Relaxed crystal structures

Cu4CdZnSn2S8 (P-42m), relaxed in r2SCAN:
{"group": "P-42m", "cell": {"a": 5.488, "c": 10.894}, "sites": [["Cu", "4m", 0, 0.5, 0.256], ["Cd", "1a", 0, 0, 0], ["Zn", "1b", 0.5, 0.5, 0.5], ["Sn", "1c", 0, 0, 0.5], ["Sn", "1d", 0.5, 0.5, 0], ["S", "4n", 0.2569, 0.2569, 0.142], ["S", "4n", 0.2558, 0.2558, 0.6303]]}

Cs2ZnSnTe4 (I-42m), relaxed in r2SCAN:
{"group": "I-42m", "cell": {"a": 9.226, "c": 7.364}, "sites": [["Cs", "4c", 0, 0.5, 0], ["Zn", "2a", 0, 0, 0], ["Sn", "2b", 0, 0, 0.5], ["Te", "8i", 0.1569, 0.1569, 0.2447]]}

AgCuZnSnSe4 (I-4), relaxed in r2SCAN:
{"group": "I-4", "cell": {"a": 5.837, "c": 11.585}, "sites": [["Ag", "2a", 0, 0, 0], ["Cu", "2c", 0, 0.5, 0.25], ["Zn", "2b", 0, 0, 0.5], ["Sn", "2d", 0, 0.5, 0.75], ["Se", "8g", 0.2262, 0.2488, 0.3725]]}

Li2ZnSnSe4 (Pc), relaxed in r2SCAN:
{"group": "Pc", "cell": {"a": 6.732, "b": 7.068, "c": 10.738, "beta": 128.78}, "sites": [["Li", "2a", 0, 0.1598, 0], ["Li", "2a", 0.2534, 0.335, 0.755], ["Zn", "2a", 0.7475, 0.3249, 0.2509], ["Sn", "2a", 0.4995, 0.1729, 0.5028], ["Se", "2a", 0.1166, 0.1822, 0.4982], ["Se", "2a", 0.382, 0.3277, 0.2515], ["Se", "2a", 0.6275, 0.1673, 0.0086], ["Se", "2a", 0.8689, 0.3455, 0.7507]]}
